Relaxed structures: amorphous As24Si11.5Se64.5

A learned potential made each cell by melting and quenching, and set its density. DFT then relaxed only the atoms.

A cell of the glass (As20Se53Si9), relaxed in r2SCAN-D3:
82
Lattice="13.7147 0 0 0 13.7147 0 0 0 13.7147" pbc="T T T"
Si 6.374 4.006 0.074
Se 7.037 1.835 0.281
Si 4 12.268 0.298
Se 8.371 4.993 0.603
Si 3.826 6.27 0.588
Se 13.327 9.064 0.634
Si 12.711 3.191 0.724
Se 11.3 1.429 0.838
Se 1.171 2.662 1.107
Se 4.527 4.274 1.448
Se 13.59 12.384 1.529
As 1.292 10.437 1.708
Se 3.906 7.98 2.128
Se 9.698 7.767 2.231
Se 11.826 4.58 2.293
As 7.767 6.344 2.508
Se 3.773 12.249 2.575
As 10.295 2.729 2.665
As 4.394 0.844 2.951
Se 6.916 9.966 3.447
Se 10.567 10.956 3.749
Si 9.065 9.263 3.822
As 6.724 3.492 4.01
Se 1.869 5.297 4.116
Si 3.438 6.953 4.133
Se 2.572 1.673 4.243
Se 8.615 4.949 4.341
Se 11.459 1.432 4.394
Se 7.867 1.474 4.554
As 6.074 13.598 4.589
Se 5.405 6.378 5.172
Se 2.341 8.56 5.356
Se 9.431 12.089 5.529
Se 12.612 6.836 5.732
Se 6.126 10.22 5.68
As 5.066 4.052 5.838
Si 1.154 6.657 5.81
Se 9.212 8.415 5.951
Si 2.969 0.645 6.232
Se 2.026 12.279 6.256
As 10.731 2.621 6.369
Se 13.607 13.243 6.36
Se 5.157 0.559 6.701
As 8.235 10.397 6.853
Se 12.913 3.107 7.248
Se 12.785 9.991 7.222
As 7.541 5.922 7.561
Se 1.723 5.637 7.768
Se 8.209 0.116 7.858
Se 6.218 3.948 7.933
As 12.214 7.774 7.92
As 10.547 0.721 7.994
Se 2.322 1.793 8.095
As 0.052 1.064 8.301
As 2.292 10.088 8.675
Se 4.404 11.289 8.847
Se 6.442 7.617 8.937
Se 9.276 5.685 9.242
Se 0.558 7.105 9.189
As 12.505 11.24 9.274
As 8.714 8.006 9.616
Se 10.32 2.11 9.926
Se 1.012 11.739 9.974
As 7.8 13.097 10.117
Se 3.1 8.494 10.295
Se 6.096 1.071 10.465
Se 12.004 9.381 10.778
Se 4.935 9.967 10.751
Se 9.794 0.222 11.206
As 9.85 10.313 11.46
Se 5.699 4.774 11.73
Se 8.767 8.257 12.036
Se 12.917 4.059 12.337
Si 5.7 0.55 12.648
Se 5.403 6.902 12.735
As 1.573 3.898 12.792
Se 3.468 0.584 13.069
As 12.745 11.162 13.311
Se 2.707 10.543 13.356
Se 6.22 12.15 13.356
Se 1.689 6.193 13.57
Se 10.341 11.176 13.669

A cell of the glass (As18Se50Si9), relaxed in r2SCAN-D3:
77
Lattice="13.4317 0 0 0 13.4317 0 0 0 13.4317" pbc="T T T"
Se 5.345 13.252 0.347
Si 12.992 3.405 0.379
Se 9.129 10.348 0.629
Se 0.604 5.361 0.872
Si 11.225 9.45 1.013
As 1.104 10.231 1.095
Se 3.241 2.517 1.323
Si 2.781 4.791 1.281
Se 7.776 6.613 1.534
Se 12.435 11.339 1.494
Se 12.563 1.794 1.954
Se 11.192 7.916 2.704
Se 2.5 11.226 2.783
Se 7.453 0.569 2.904
Se 9.498 3.5 3.031
As 8.812 8.179 3.083
Si 7.966 5.2 3.287
Se 3.191 5.848 3.271
Se 6.669 10.848 3.332
Se 6.109 3.976 3.801
Si 13.231 2.602 3.972
Se 5.333 9.039 3.985
As 5.558 12.924 3.952
Si 7.794 2.468 4.118
Se 10.633 0.085 4.288
Se 2.024 2.372 4.298
Se 13.004 4.819 4.473
Se 1.636 9.849 4.465
Se 8.624 6.603 4.926
As 1.945 4.711 5.007
As 0.267 11.728 5.101
Se 12.123 1.389 5.598
As 9.94 11.713 5.729
Se 11.903 10.323 5.884
Se 6.295 12.603 6.237
Se 8.332 2.328 6.341
As 5.156 9.234 6.4
Se 4.676 6.897 6.564
Se 4.531 2.489 6.787
Se 7.549 9.309 6.937
Si 6.45 1.276 7.044
Se 0.808 7.135 7.028
Se 1.69 12.076 7.069
Se 10.979 5.538 7.604
As 1.381 0.929 7.725
As 13.322 5.074 7.964
Se 9.805 12.53 7.982
As 2.884 6.76 8.215
As 12.061 12.046 8.72
Se 12.765 0.893 8.991
Si 4.537 2.048 9.033
As 7.966 6.439 9.08
Se 11.089 8.824 9.064
Se 7.314 8.755 9.177
Se 2.797 8.903 9.243
Se 6.535 0.933 9.298
Se 2.832 0.7 9.674
As 10.424 6.58 9.674
Se 4.549 4.025 10.18
Se 0.188 5.58 10.313
As 12.286 3.6 10.86
As 6.867 3.819 10.908
As 4.437 8.369 10.92
Si 10.898 9.735 11.135
Se 5.072 10.699 11.126
Se 11.708 11.866 11.114
Se 7.455 6.093 11.41
Se 8.693 9.705 11.802
Se 0.463 2.277 12.085
Se 12.039 8.39 12.604
As 4.493 1.886 12.751
Se 1.944 11.666 12.778
Se 11.073 4.204 12.864
Se 3.038 7.921 12.872
Se 6.479 3.171 13.222
Se 4.269 5.9 13.339
As 4.237 11.143 13.331

A cell of the glass (As20Se52Si9), relaxed in r2SCAN-D3:
81
Lattice="13.6545 0 0 0 13.6545 0 0 0 13.6545" pbc="T T T"
As 10.867 9.731 0.19
Se 4.879 7.932 0.551
Se 6.612 0.835 0.864
Si 5.036 2.462 0.88
Se 12.802 8.438 0.887
Se 11.306 2.092 0.963
Se 11.432 11.917 0.988
Se 5.845 4.55 1.129
As 0.077 2.307 1.15
Se 0.518 4.646 1.551
Se 9.262 8.936 1.854
As 9.311 12.401 2.1
As 3.35 13.38 2.296
Se 3.436 2.113 2.457
Se 0.927 13.118 2.551
Se 2.286 10.122 2.695
Si 5.295 7.877 2.804
Se 0.165 1.491 3.409
Se 8.698 3.562 3.403
As 6.456 4.439 3.471
Se 3.429 6.733 3.549
Se 5.91 9.972 3.527
Se 7.15 6.741 3.58
Se 9.44 10.522 3.561
Se 10.081 0.19 3.877
As 8.012 1.369 4.208
Si 3.877 10.728 4.242
Si 2.162 8.494 4.314
As 12.553 9.881 4.445
Se 4.076 12.965 4.579
Se 0.13 7.762 4.869
Se 13.631 11.781 5.452
Se 3.205 9.555 6.062
As 13.268 2.629 6.495
Se 0.997 4.657 6.527
As 11.044 9.926 6.497
Se 8.474 1.533 6.577
As 7.141 3.529 6.785
Se 5.164 6.191 6.989
Se 1.111 0.86 7.223
Se 5.132 2.475 7.508
Se 11.315 7.822 7.593
As 12.931 10.974 7.615
As 4.231 4.601 8.176
Se 4.678 11.655 8.256
Se 11.999 2.585 8.49
Se 11.605 12.766 8.471
Se 1.564 7.608 8.572
Si 0.903 5.399 8.67
Se 6.973 11.955 8.654
Se 7.698 8.114 8.908
Se 8.2 4.095 8.971
Si 13.012 7.782 9.125
As 13.363 0.622 9.168
Se 1.628 11.938 9.478
Se 12.518 5.633 9.635
As 3.666 13.276 9.754
Si 7.186 10.076 9.93
Se 2.121 4.056 10.108
Se 6.403 4.505 10.375
As 9.302 8.029 10.746
Se 12.553 9.257 10.833
Se 9.103 10.438 11.098
As 6.133 2.223 11.175
Se 5.366 9.673 11.254
Se 10.371 4.041 11.642
Se 0.444 3.335 11.686
As 0.727 12.045 11.739
Se 9.188 0.65 11.945
Se 4.212 12.608 11.998
As 11.257 1.835 12.254
Se 4.162 2.759 12.434
Se 1.53 6.765 12.395
Se 2.24 0.144 12.487
Se 8.012 7.252 12.647
Si 0.299 8.648 12.58
Se 1.941 10.226 12.707
As 7.863 2.324 13.039
Si 0.02 5.154 13.029
Se 11.372 5.565 13.126
As 6.708 9.207 13.245

A cell of the glass (As20Se53Si10), relaxed in r2SCAN-D3:
83
Lattice="13.7614 0 0 0 13.7614 0 0 0 13.7614" pbc="T T T"
Se 13.346 0.719 0.32
Se 8.665 3.948 0.273
As 4.01 7.166 0.287
As 5.166 1.792 0.357
Se 0.223 4.409 0.482
As 1.436 9.082 0.709
Se 7.291 0.913 1.023
Se 7.845 7.526 1.024
Se 12.957 8.189 1.042
As 9.7 5.98 1.062
As 2.4 4.527 1.44
Se 11.447 11.615 1.482
As 13.587 12.694 1.866
Se 8.104 11.4 1.953
Si 8.072 2.759 2.119
Se 4.619 9.663 2.321
Se 12.735 3.831 2.405
Se 2.498 2.339 2.548
Si 12.072 9.677 2.518
Si 6.233 11.028 3.199
Se 1.913 5.985 3.255
Se 10.243 8.582 3.345
Se 9.793 2.072 3.449
Se 5.157 13.049 3.485
Se 6.617 3.572 3.676
Si 9.03 10.467 3.836
Se 13.101 0.067 3.987
Si 0.43 4.435 4.073
Se 13.513 10.124 4.234
Se 3.635 9.78 4.455
As 3.15 12.194 4.523
Se 1.868 2.796 4.785
Si 8.222 2.604 5.02
Se 7.137 10.01 5.028
Si 12.372 11.951 5.049
Se 10.11 11.802 5.312
Se 12.835 5.298 5.69
Se 7.696 0.619 6.027
Se 9.104 4.078 6.518
Se 4.089 12.82 6.65
Se 2.262 6.92 6.834
Se 11.933 1.811 6.923
Se 6.431 6.695 7.124
Se 12.719 12.022 7.308
Si 13.005 3.754 7.373
As 0.068 0.379 7.592
Se 5.689 3.097 7.816
Si 7.277 4.708 7.794
Se 1.45 3.32 7.9
Se 9.277 8.574 8.048
Se 2.382 12.121 8.144
As 7.508 1.507 8.23
Si 1.74 5.491 8.538
Se 4.743 9.43 8.733
As 2.723 8.176 8.882
Se 11.895 4.804 9.068
As 7.464 7.482 9.184
Se 6.389 13.361 9.155
As 9.933 10.176 9.732
Se 8.205 5.205 9.797
Se 13.619 0.363 9.98
Se 0.013 5.971 9.96
Se 3.405 6.079 9.972
As 3.658 11.248 9.997
As 11.236 0.617 10.188
Se 1.454 10.399 10.761
Se 11.809 9.107 10.87
As 7.078 0.289 11.386
As 5.345 2.043 11.647
Se 8.448 9.638 11.55
Se 3.305 0.78 11.718
Se 11.164 2.395 11.827
Se 10.864 12.756 11.944
Se 10.499 6.437 12.585
As 6.943 6.93 12.633
Se 6.069 12.259 12.606
Se 1.925 7.43 12.833
Se 5.349 8.732 12.76
As 10.425 8.839 12.817
Se 1.328 11.076 12.998
Se 5.162 5.302 13.114
As 10.965 0.757 13.576
As 4.158 13.339 13.626

A cell of the glass (As18Se50Si9), relaxed in r2SCAN-D3:
77
Lattice="13.4317 0 0 0 13.4317 0 0 0 13.4317" pbc="T T T"
Se 12.953 1.479 0.239
Se 1.541 5.239 1.241
As 0.884 7.547 1.401
Se 10.696 12.057 1.444
Si 9.06 3.864 1.565
Se 6.862 4.471 1.674
Se 0.967 12.076 1.696
Se 2.946 8.62 2.035
Si 0.629 0.865 2.124
Se 10.449 5.575 2.138
Se 2.6 2.009 2.221
Se 6.749 13.182 2.194
Se 10.54 9.88 2.335
As 8.133 9.852 2.705
Se 9.756 2.264 3.05
Se 13.197 7.092 3.553
As 8.462 12.182 3.585
Si 10.956 4.058 3.808
As 3.355 6.99 3.772
Se 13.206 3.633 3.872
Si 5.65 0.077 4.17
Se 13.024 1.234 4.155
Se 3.565 12.578 4.364
As 2.897 1.496 4.552
Se 5.215 2.257 4.565
Se 8.193 8.579 4.728
As 1.498 8.018 4.955
Se 6.617 5.567 5.226
Se 4.705 8.374 5.248
Se 12.253 11.932 5.367
Se 7.159 12.575 5.588
As 8.083 3.698 5.736
Se 11.432 9.192 5.741
Se 10.26 4.782 5.852
Se 9.216 9.973 6.276
Se 1.924 6.409 6.772
Se 0.213 11.751 7.104
As 5.393 4.835 7.168
As 4.665 11.034 7.174
Si 3.662 7.807 7.261
Se 10.743 1.388 7.416
Se 12.609 8.948 7.596
Se 7.412 3.862 8.048
Se 4.224 13.245 8.055
Se 2.959 9.696 8.315
As 10.223 12.668 8.287
Se 13.16 3.823 8.365
Se 5.233 6.84 8.56
Se 6.552 10.649 8.703
As 12.522 5.992 9.195
As 12.438 12.038 9.285
As 11.627 2.333 9.449
Si 5.727 12.525 9.632
Se 7.319 0.752 9.7
Se 13.369 0.703 9.899
Se 10.296 5.462 10.005
Se 9.096 9.084 10.056
Se 9.287 13.136 10.475
As 4.639 2.532 11.11
Si 10.116 7.393 11.197
Se 6.058 4.501 11.284
Se 1.984 6.942 11.362
Se 4.275 12.195 11.384
As 13.262 5.905 11.553
Se 12.183 8.07 11.848
Se 5.414 8.567 11.752
Si 7.657 8.947 11.832
Se 2.511 3.334 11.943
Se 11.487 11.633 12.683
Se 7.596 11.01 12.812
Se 9.166 3.024 12.883
As 3.152 5.451 12.877
Se 8.586 7.133 12.876
As 0.231 12.727 12.903
As 5.216 10.645 12.989
Se 5.613 1.568 13.099
Si 6.924 3.401 13.091

A cell of the glass (As20Se53Si9), relaxed in r2SCAN-D3:
82
Lattice="13.7147 0 0 0 13.7147 0 0 0 13.7147" pbc="T T T"
Se 11.674 11.553 0.124
As 9.09 2.907 0.186
As 7.571 10.868 0.208
As 13.435 10.005 0.762
Se 1.394 11.671 0.913
Se 0.196 5.343 1.05
Se 5.821 12.533 0.974
As 3.381 10.237 1.104
Se 6.638 5.174 1.213
As 13.411 2.984 1.551
As 7.801 7.806 1.579
Se 2.285 8.145 1.689
Se 8.68 10.134 2.138
Se 10.023 2.934 2.44
Se 10.982 6.807 2.527
Se 12.62 0.005 2.723
Se 12.63 9.723 3.135
Si 5.918 5.625 3.248
As 9.357 5.074 3.284
Se 4.071 10.627 3.401
Se 3.685 5.013 3.456
Se 4.957 1.563 3.578
Se 6.479 7.806 3.607
As 1.066 0.545 3.74
Se 0.8 2.934 3.752
As 2.471 8.929 4.01
Se 7.016 12.208 4.342
Se 0.381 6.37 4.4
Se 0.627 10.512 4.407
Si 4.662 3.478 4.814
As 11.727 7.001 4.793
As 11.753 0.622 4.91
Si 6.158 0.432 5.141
Se 6.668 4.493 5.159
Se 10.659 4.889 5.325
Se 10.658 12.221 5.37
Se 8.128 1.411 5.838
Se 0.148 0.07 5.948
Si 8.55 12.871 5.908
Se 9.058 8.869 6.147
Se 3.494 8.365 6.317
Se 5.281 9.795 6.416
Se 0.986 5.637 6.594
Se 3.37 3.25 6.702
As 6.89 7.975 6.91
Se 4.814 13.489 6.893
As 12.256 3.253 7.901
Se 8.002 11.944 7.925
Si 4.47 1.734 7.997
Se 12.837 5.636 7.992
Se 10.369 9.084 8.041
As 9.841 3.512 8.422
Se 0.662 8.765 8.404
As 10.254 11.519 8.588
Se 6.323 2.566 9.043
As 2.833 8.215 9.335
Se 7.019 8.348 9.267
As 6.349 6.043 9.576
Se 9.639 1.588 9.799
Se 9.941 5.499 9.834
Se 3.249 1.192 9.853
As 2.812 5.759 9.945
Se 13.234 2.487 9.97
Si 0.29 9.643 10.442
Se 13.295 11.809 10.39
Si 5.37 1.333 10.728
Se 9.584 11.359 10.927
Se 6.387 13.041 11.045
Se 8.038 5.283 11.143
As 11.518 1.483 11.28
Se 4.728 6.199 11.355
Se 2.347 9.39 11.393
Se 12.227 8.648 11.488
Se 1.142 5.684 11.636
Si 11.649 10.861 11.678
Se 5.547 2.212 12.835
Se 11.206 3.341 12.796
Si 6.684 0.236 13.127
As 2.144 4.609 13.569
Se 6.371 8.795 13.602
Se 8.925 0.495 13.671
Se 1.418 2.288 13.672
